Relaxed structures from a DFT study of (benzene)(1,3-cyclohexadiene)ruthenium adsorbed on Co(0001), with a full layer of H in fcc hollows

They can include metastable forms and reference structures, such as a clean host or a free molecule. Learned potentials proposed many of the starting structures, and made any amorphous part.

A slab (C12Co64H30Ru, net moment 115.7 μB), relaxed in r2SCAN+rVV10 with the first 32 atoms held:
107
Lattice="9.8533 0 0 -4.9267 8.5332 0 0 0 28" pbc="T T F"
Co 0 1.422 5
Co 2.463 1.422 5
Co 4.927 1.422 5
Co 7.39 1.422 5
Co -1.232 3.555 5
Co 1.232 3.555 5
Co 3.695 3.555 5
Co 6.158 3.555 5
Co -2.463 5.689 5
Co 0 5.689 5
Co 2.463 5.689 5
Co 4.927 5.689 5
Co -3.695 7.822 5
Co -1.232 7.822 5
Co 1.232 7.822 5
Co 3.695 7.822 5
Co 1.232 0.711 7.001
Co 3.695 0.711 7.001
Co 6.158 0.711 7.001
Co 8.622 0.711 7.001
Co 0 2.844 7.001
Co 2.463 2.844 7.001
Co 4.927 2.844 7.001
Co 7.39 2.844 7.001
Co -1.232 4.978 7.001
Co 1.232 4.978 7.001
Co 3.695 4.978 7.001
Co 6.158 4.978 7.001
Co -2.463 7.111 7.001
Co 0 7.111 7.001
Co 2.463 7.111 7.001
Co 4.927 7.111 7.001
Co -2.49 5.703 9.049
Co -0.024 5.702 9.049
Co -1.257 7.838 9.05
Co -0.026 1.436 9.055
Co 2.437 1.437 9.055
Co 4.902 1.437 9.055
Co 7.365 1.436 9.055
Co -1.257 3.567 9.051
Co 1.206 3.569 9.054
Co 3.67 3.57 9.057
Co 6.133 3.569 9.054
Co 2.439 5.704 9.054
Co 4.901 5.704 9.055
Co -3.722 7.838 9.053
Co 1.208 7.838 9.052
Co 3.67 7.838 9.055
Co 1.206 0.727 11.038
Co 3.67 0.728 11.033
Co 6.135 0.726 11.039
Co 8.596 0.726 11.039
Co -0.025 2.856 11.038
Co 2.438 2.858 11.041
Co 4.904 2.858 11.042
Co 7.365 2.856 11.038
Co -1.257 4.989 11.019
Co 1.211 4.99 11.031
Co 3.67 4.992 11.042
Co 6.13 4.991 11.032
Co -2.491 7.127 11.024
Co -0.023 7.127 11.021
Co 2.441 7.126 11.038
Co 4.899 7.125 11.038
H -0.019 4.277 11.946
H 7.365 4.277 11.946
H -1.254 6.412 11.926
H 1.212 6.411 11.947
H 2.442 0.015 11.952
H 4.904 0.015 11.951
H 7.364 0.01 11.969
H 9.835 0.01 11.967
H 1.208 2.146 11.97
H 3.674 2.145 11.968
H 6.139 2.145 11.972
H 8.6 2.151 11.97
H 2.442 4.278 11.968
H 4.905 4.279 11.968
H 3.672 6.413 11.97
H 6.134 6.412 11.951
H 0.946 5.122 14.629
C 0.004 5.654 14.643
H 3.667 0.318 14.723
H -1.219 3.861 14.69
C -1.228 4.944 14.662
H 6.462 5.075 14.69
C -2.462 5.631 14.667
C -2.475 7.047 14.729
C -0.024 7.069 14.656
H 0.906 7.623 14.679
C -1.254 7.768 14.684
H -3.418 7.58 14.773
Ru -1.195 6.324 16.389
H -1.594 3.914 17.824
H 0.212 8.295 17.852
C -1.197 4.907 18.024
C -0.206 7.309 18.04
H 0.821 4.244 18.244
C -2.162 5.939 18.25
H -3.231 5.764 18.294
H 1.697 6.372 18.298
C -1.62 7.255 18.257
H -2.256 8.132 18.308
C 0.134 4.929 18.748
C 0.712 6.35 18.77
H 0.008 4.541 19.768
H 0.86 6.696 19.802

A slab (C12Co64H30Ru, net moment 115.7 μB), relaxed in r2SCAN+rVV10 with the first 32 atoms held:
107
Lattice="9.8533 0 0 -4.9267 8.5332 0 0 0 28" pbc="T T F"
Co 0 1.422 5
Co 2.463 1.422 5
Co 4.927 1.422 5
Co 7.39 1.422 5
Co -1.232 3.555 5
Co 1.232 3.555 5
Co 3.695 3.555 5
Co 6.158 3.555 5
Co -2.463 5.689 5
Co 0 5.689 5
Co 2.463 5.689 5
Co 4.927 5.689 5
Co -3.695 7.822 5
Co -1.232 7.822 5
Co 1.232 7.822 5
Co 3.695 7.822 5
Co 1.232 0.711 7.001
Co 3.695 0.711 7.001
Co 6.158 0.711 7.001
Co 8.622 0.711 7.001
Co 0 2.844 7.001
Co 2.463 2.844 7.001
Co 4.927 2.844 7.001
Co 7.39 2.844 7.001
Co -1.232 4.978 7.001
Co 1.232 4.978 7.001
Co 3.695 4.978 7.001
Co 6.158 4.978 7.001
Co -2.463 7.111 7.001
Co 0 7.111 7.001
Co 2.463 7.111 7.001
Co 4.927 7.111 7.001
Co -0.025 1.436 9.05
Co 2.438 1.436 9.05
Co 4.902 1.435 9.051
Co 7.365 1.436 9.055
Co -1.258 3.569 9.054
Co 1.206 3.569 9.053
Co 3.67 3.57 9.052
Co 6.134 3.569 9.054
Co -2.489 5.702 9.055
Co -0.026 5.701 9.056
Co 2.438 5.702 9.054
Co 4.902 5.701 9.055
Co -3.72 7.834 9.052
Co -1.256 7.833 9.053
Co 1.207 7.835 9.055
Co 3.67 7.835 9.055
Co 1.213 0.719 11.028
Co 3.667 0.716 11.026
Co 6.137 0.726 11.037
Co 8.594 0.725 11.033
Co -0.03 2.862 11.034
Co 2.438 2.86 11.022
Co 4.91 2.861 11.032
Co 7.363 2.856 11.038
Co -1.253 4.99 11.041
Co 1.204 4.991 11.039
Co 3.674 4.992 11.041
Co 6.131 4.988 11.039
Co -2.486 7.128 11.04
Co -0.023 7.121 11.034
Co 2.44 7.124 11.042
Co 4.901 7.12 11.032
H 9.832 0.012 11.944
H 1.196 2.135 11.936
H 3.685 2.139 11.926
H 2.439 0.016 11.974
H 4.909 0.01 11.95
H 7.37 0.012 11.968
H 6.134 2.142 11.97
H 8.601 2.146 11.96
H -0.017 4.274 11.975
H 2.443 4.288 11.953
H 4.901 4.274 11.973
H 7.368 4.278 11.963
H -1.254 6.413 11.966
H 1.211 6.41 11.966
H 3.676 6.411 11.97
H 6.139 6.409 11.957
H 2.282 2.684 13.767
H 3.883 0.745 13.983
H -4.248 7.526 14.033
H -0.44 1.211 14.126
C 2.765 2.524 14.728
C 3.628 1.386 14.821
C -0.097 0.745 15.042
H 3.881 4.343 14.989
C -4.383 8.022 14.987
C 3.082 3.787 15.5
H 2.206 4.44 15.492
Ru 1.89 1.002 15.99
H -3.299 6.522 16.121
C 4.013 1.062 16.153
C -3.838 7.46 16.166
C -0.275 1.418 16.285
H -0.77 2.38 16.319
H 4.579 0.165 16.381
C 3.487 3.437 16.938
C 3.462 1.935 17.145
H 4.489 3.826 17.168
C -4.006 8.124 17.407
C 0.232 0.831 17.462
H 2.806 3.907 17.652
H 3.572 1.614 18.18
H -3.573 7.708 18.307
H 0.146 1.354 18.406

A slab (C12Co64H30Ru, net moment 115.7 μB), relaxed in r2SCAN+rVV10 with the first 32 atoms held:
107
Lattice="9.8533 0 0 -4.9267 8.5332 0 0 0 28" pbc="T T F"
Co 0 1.422 5
Co 2.463 1.422 5
Co 4.927 1.422 5
Co 7.39 1.422 5
Co -1.232 3.555 5
Co 1.232 3.555 5
Co 3.695 3.555 5
Co 6.158 3.555 5
Co -2.463 5.689 5
Co 0 5.689 5
Co 2.463 5.689 5
Co 4.927 5.689 5
Co -3.695 7.822 5
Co -1.232 7.822 5
Co 1.232 7.822 5
Co 3.695 7.822 5
Co 1.232 0.711 7.001
Co 3.695 0.711 7.001
Co 6.158 0.711 7.001
Co 8.622 0.711 7.001
Co 0 2.844 7.001
Co 2.463 2.844 7.001
Co 4.927 2.844 7.001
Co 7.39 2.844 7.001
Co -1.232 4.978 7.001
Co 1.232 4.978 7.001
Co 3.695 4.978 7.001
Co 6.158 4.978 7.001
Co -2.463 7.111 7.001
Co 0 7.111 7.001
Co 2.463 7.111 7.001
Co 4.927 7.111 7.001
Co -0.025 1.436 9.055
Co 2.438 1.435 9.053
Co 4.902 1.436 9.055
Co 7.365 1.437 9.056
Co -1.257 3.57 9.053
Co 1.206 3.569 9.051
Co 3.671 3.569 9.051
Co 6.134 3.57 9.056
Co -2.489 5.704 9.055
Co -0.026 5.704 9.052
Co 2.439 5.704 9.05
Co 4.903 5.704 9.052
Co -3.719 7.836 9.054
Co -1.258 7.837 9.054
Co 1.206 7.837 9.051
Co 3.671 7.838 9.053
Co 1.206 0.726 11.039
Co 3.671 0.725 11.038
Co 6.134 0.723 11.039
Co 8.598 0.726 11.041
Co -0.026 2.853 11.033
Co 2.44 2.853 11.03
Co 4.902 2.858 11.036
Co 7.368 2.86 11.042
Co -1.262 4.996 11.039
Co 1.207 4.99 11.018
Co 3.675 4.993 11.03
Co 6.136 4.988 11.035
Co -2.482 7.124 11.038
Co -0.033 7.129 11.033
Co 2.446 7.13 11.029
Co 4.899 7.127 11.035
H -0.035 4.272 11.939
H 2.456 4.273 11.933
H 1.21 6.433 11.926
H 2.441 0.013 11.964
H 4.905 0.011 11.966
H 7.37 0.011 11.966
H 9.833 0.011 11.968
H 3.675 2.145 11.962
H 6.137 2.145 11.964
H 8.602 2.144 11.971
H 1.21 2.15 11.961
H 4.904 4.277 11.961
H 7.368 4.281 11.973
H -1.245 6.408 11.977
H 3.668 6.405 11.96
H 6.137 6.414 11.952
H 1.298 5.227 13.676
H 5.096 5.63 14.023
H 2.494 3.042 14.088
H 3.41 7.443 14.232
C 1.202 4.767 14.656
H -0.91 4.39 14.789
C 1.936 3.556 14.864
C 4.703 5.889 14.998
C 3.748 6.922 15.12
H -0.434 6.018 15.234
C -0.142 4.968 15.324
H 5.759 4.305 16.04
Ru 2.844 5.105 16.012
C 5.065 5.131 16.138
C 2.006 3.156 16.229
C 3.202 7.264 16.388
H 2.617 2.319 16.547
H 2.47 8.055 16.474
C -0.062 4.549 16.799
H -0.803 3.77 17.026
C 1.329 4.041 17.129
H -0.297 5.394 17.45
C 4.544 5.475 17.411
C 3.61 6.533 17.528
H 1.517 3.88 18.189
H 4.814 4.894 18.284
H 3.167 6.751 18.491

A slab (C12Co64H30Ru, net moment 115.7 μB), relaxed in r2SCAN+rVV10 with the first 32 atoms held:
107
Lattice="9.8533 0 0 -4.9267 8.5332 0 0 0 28" pbc="T T F"
Co 0 1.422 5
Co 2.463 1.422 5
Co 4.927 1.422 5
Co 7.39 1.422 5
Co -1.232 3.555 5
Co 1.232 3.555 5
Co 3.695 3.555 5
Co 6.158 3.555 5
Co -2.463 5.689 5
Co 0 5.689 5
Co 2.463 5.689 5
Co 4.927 5.689 5
Co -3.695 7.822 5
Co -1.232 7.822 5
Co 1.232 7.822 5
Co 3.695 7.822 5
Co 1.232 0.711 7.001
Co 3.695 0.711 7.001
Co 6.158 0.711 7.001
Co 8.622 0.711 7.001
Co 0 2.844 7.001
Co 2.463 2.844 7.001
Co 4.927 2.844 7.001
Co 7.39 2.844 7.001
Co -1.232 4.978 7.001
Co 1.232 4.978 7.001
Co 3.695 4.978 7.001
Co 6.158 4.978 7.001
Co -2.463 7.111 7.001
Co 0 7.111 7.001
Co 2.463 7.111 7.001
Co 4.927 7.111 7.001
Co 3.668 7.835 9.049
Co -0.026 1.437 9.051
Co 2.439 1.437 9.053
Co 4.9 1.437 9.055
Co 7.362 1.437 9.052
Co -1.259 3.569 9.055
Co 1.206 3.57 9.055
Co 3.669 3.568 9.055
Co 6.131 3.568 9.055
Co -2.489 5.701 9.054
Co -0.026 5.702 9.057
Co 2.438 5.701 9.054
Co 4.901 5.7 9.052
Co -3.719 7.835 9.05
Co -1.257 7.837 9.054
Co 1.205 7.837 9.054
Co 1.209 0.725 11.026
Co 3.671 0.724 11.038
Co 6.13 0.725 11.037
Co 8.593 0.727 11.023
Co -0.024 2.861 11.034
Co 2.438 2.858 11.04
Co 4.901 2.858 11.04
Co 7.363 2.859 11.038
Co -1.257 4.99 11.041
Co 1.208 4.99 11.042
Co 3.669 4.988 11.037
Co 6.133 4.989 11.037
Co -2.484 7.122 11.032
Co -0.025 7.124 11.042
Co 2.433 7.122 11.03
Co 4.902 7.121 11.021
H 7.364 0.008 11.947
H 9.829 0.01 11.927
H 3.667 6.41 11.944
H 6.142 6.41 11.947
H 2.444 0.006 11.951
H 4.904 0.012 11.97
H 1.208 2.148 11.956
H 3.669 2.142 11.969
H 6.14 2.142 11.967
H 8.602 2.15 11.952
H -0.021 4.276 11.969
H 2.443 4.277 11.971
H 4.905 4.284 11.969
H 7.367 4.277 11.97
H -1.254 6.411 11.968
H 1.211 6.412 11.969
C 8.606 0.702 14.648
H 7.727 1.333 14.645
C 1.204 0.455 14.667
H 2.188 0.907 14.698
C 0.051 1.273 14.662
H 0.161 2.351 14.694
H 4.587 5.915 14.68
C 4.7 6.992 14.656
H 2.57 7.372 14.685
C -3.863 7.577 14.718
C 3.556 7.821 14.658
H -2.983 6.947 14.753
Ru 4.805 8.421 16.384
H 0.866 2.099 17.849
H 2.955 6.837 17.827
C 0.235 1.233 18.036
C 3.606 7.686 18.026
C 4.988 7.384 18.237
C -4.013 8.524 18.244
H 6.926 0.538 18.284
H 8.304 2.38 18.297
H 5.387 6.377 18.273
H -2.934 8.426 18.285
C 7.878 0.301 18.766
C 8.798 1.53 18.774
H -0.83 1.843 19.802
H 2.706 8.523 19.79

A slab (C12Co64H30Ru, net moment 98.6 μB), relaxed in rev-vdW-DF2 with the first 32 atoms held:
107
Lattice="9.8918 0 0 -4.9459 8.5665 0 0 0 28.1092" pbc="T T F"
Co 0 1.428 5.019
Co 2.473 1.428 5.019
Co 4.946 1.428 5.019
Co 7.419 1.428 5.019
Co -1.237 3.569 5.019
Co 1.237 3.569 5.019
Co 3.709 3.569 5.019
Co 6.182 3.569 5.019
Co -2.473 5.711 5.019
Co 0 5.711 5.019
Co 2.473 5.711 5.019
Co 4.946 5.711 5.019
Co -3.709 7.853 5.019
Co -1.237 7.853 5.019
Co 1.237 7.853 5.019
Co 3.709 7.853 5.019
Co 1.237 0.714 7.028
Co 3.709 0.714 7.028
Co 6.182 0.714 7.028
Co 8.656 0.714 7.028
Co 0 2.855 7.028
Co 2.473 2.855 7.028
Co 4.946 2.855 7.028
Co 7.419 2.855 7.028
Co -1.237 4.997 7.028
Co 1.237 4.997 7.028
Co 3.709 4.997 7.028
Co 6.182 4.997 7.028
Co -2.473 7.139 7.028
Co 0 7.139 7.028
Co 2.473 7.139 7.028
Co 4.946 7.139 7.028
Co -0.002 1.429 9.046
Co 2.472 1.428 9.045
Co 4.945 1.428 9.047
Co 7.416 1.429 9.048
Co -1.239 3.571 9.047
Co 1.234 3.571 9.046
Co 3.708 3.571 9.047
Co 6.181 3.571 9.047
Co -0.002 5.712 9.049
Co 2.471 5.712 9.049
Co 4.945 5.711 9.047
Co -3.711 7.852 9.046
Co -1.238 7.852 9.047
Co 1.235 7.853 9.05
Co 3.707 7.853 9.048
Co -2.475 5.712 9.05
Co 1.236 0.713 11.021
Co 3.707 0.713 11.025
Co 6.18 0.716 11.031
Co 8.651 0.716 11.027
Co -0.005 2.859 11.025
Co 2.47 2.858 11.022
Co 4.946 2.858 11.027
Co 7.414 2.857 11.031
Co -1.238 4.998 11.033
Co 1.233 5 11.03
Co 3.708 5 11.03
Co 6.179 4.997 11.033
Co -2.475 7.141 11.032
Co -0.003 7.139 11.032
Co 2.471 7.14 11.033
Co 4.943 7.138 11.028
H 9.886 0.004 11.939
H 1.219 2.135 11.934
H 3.711 2.142 11.934
H 8.65 2.146 11.949
H 2.469 4.296 11.945
H 2.466 0.009 11.955
H 4.94 0.004 11.951
H 7.415 0.005 11.956
H 6.175 2.145 11.956
H -0.001 4.282 11.957
H 4.936 4.284 11.958
H 7.412 4.286 11.956
H -1.243 6.429 11.957
H 1.231 6.427 11.956
H 3.706 6.428 11.957
H 6.177 6.428 11.953
H 2.231 2.748 13.743
H 3.925 0.899 14.117
H -0.486 1.309 14.144
H -4.255 7.671 14.078
C 2.69 2.662 14.733
C 3.605 1.571 14.918
H 3.713 4.551 14.932
C -4.415 8.172 15.035
C -0.141 0.853 15.074
C 2.914 3.981 15.448
H 2.003 4.595 15.367
Ru 1.833 1.163 16.047
H -3.308 6.694 16.195
C -3.871 7.628 16.228
C 3.953 1.337 16.284
C -0.348 1.535 16.313
H -0.868 2.492 16.335
H 4.559 0.478 16.584
C 3.277 3.728 16.922
C 3.321 2.236 17.209
H 4.254 4.186 17.172
C 0.162 0.962 17.505
C -4.072 8.297 17.468
H 2.539 4.201 17.589
H 3.403 1.973 18.271
H -3.642 7.89 18.384
H 0.053 1.494 18.451

A slab (C12Co64H30Ru, net moment 100.5 μB), relaxed in vdW-DF2 with the first 32 atoms held:
107
Lattice="10.2031 0 0 -5.1016 8.8362 0 0 0 28.994" pbc="T T F"
Co 0 1.472 5.178
Co 2.55 1.472 5.178
Co 5.102 1.472 5.178
Co 7.652 1.472 5.178
Co -1.276 3.681 5.178
Co 1.276 3.681 5.178
Co 3.826 3.681 5.178
Co 6.377 3.681 5.178
Co -2.55 5.891 5.178
Co 0 5.891 5.178
Co 2.55 5.891 5.178
Co 5.102 5.891 5.178
Co -3.826 8.1 5.178
Co -1.276 8.1 5.178
Co 1.276 8.1 5.178
Co 3.826 8.1 5.178
Co 1.276 0.736 7.25
Co 3.826 0.736 7.25
Co 6.377 0.736 7.25
Co 8.928 0.736 7.25
Co 0 2.945 7.25
Co 2.55 2.945 7.25
Co 5.102 2.945 7.25
Co 7.652 2.945 7.25
Co -1.276 5.155 7.25
Co 1.276 5.155 7.25
Co 3.826 5.155 7.25
Co 6.377 5.155 7.25
Co -2.55 7.363 7.25
Co 0 7.363 7.25
Co 2.55 7.363 7.25
Co 5.102 7.363 7.25
Co -0.003 1.475 9.331
Co 2.548 1.474 9.328
Co 5.101 1.474 9.331
Co 7.649 1.475 9.333
Co -1.279 3.684 9.334
Co 1.271 3.685 9.331
Co 3.825 3.685 9.331
Co 6.376 3.684 9.333
Co -2.554 5.892 9.335
Co -0.003 5.892 9.335
Co 2.548 5.893 9.335
Co 5.099 5.891 9.333
Co -3.828 8.1 9.33
Co -1.278 8.099 9.331
Co 1.273 8.101 9.335
Co 3.823 8.101 9.332
Co 1.274 0.739 11.369
Co 3.822 0.735 11.368
Co 6.374 0.74 11.381
Co 8.921 0.741 11.376
Co -0.005 2.949 11.379
Co 7.648 2.948 11.384
Co 2.545 2.95 11.367
Co 5.101 2.951 11.375
Co -1.279 5.157 11.384
Co 1.271 5.157 11.382
Co 3.824 5.158 11.382
Co 6.371 5.156 11.384
Co -2.554 7.367 11.38
Co -0.004 7.365 11.382
Co 2.547 7.366 11.383
Co 5.097 7.363 11.374
H 3.822 2.211 12.244
H 2.542 0.009 12.27
H 5.093 0.006 12.269
H 7.647 0.006 12.276
H 10.195 0.006 12.255
H 1.265 2.209 12.26
H 6.367 2.213 12.276
H 8.922 2.212 12.276
H -0.006 4.42 12.278
H 2.544 4.425 12.268
H 5.091 4.421 12.279
H 7.644 4.423 12.277
H -1.285 6.633 12.277
H 1.268 6.632 12.277
H 3.821 6.633 12.276
H 6.369 6.634 12.273
H 2.452 2.786 14.293
H -4.514 7.894 14.427
H 4.004 0.803 14.475
H -0.504 1.29 14.661
C 3.756 1.419 15.331
C 2.914 2.578 15.253
C -4.628 8.337 15.407
C -0.149 0.77 15.542
H 4.01 4.4 15.628
C 3.212 3.81 16.106
H 2.329 4.455 16.129
H -3.615 6.72 16.447
Ru 1.951 0.992 16.495
C -4.111 7.676 16.552
C 4.134 1.035 16.658
H 4.685 0.12 16.843
C -0.321 1.361 16.832
H -0.814 2.318 16.931
C 3.628 3.395 17.546
C 3.612 1.871 17.702
H 4.632 3.776 17.78
C -4.251 8.272 17.836
C 0.192 0.694 17.973
H 2.951 3.839 18.281
H 3.731 1.512 18.721
H -3.846 7.779 18.709
H 0.1 1.148 18.951
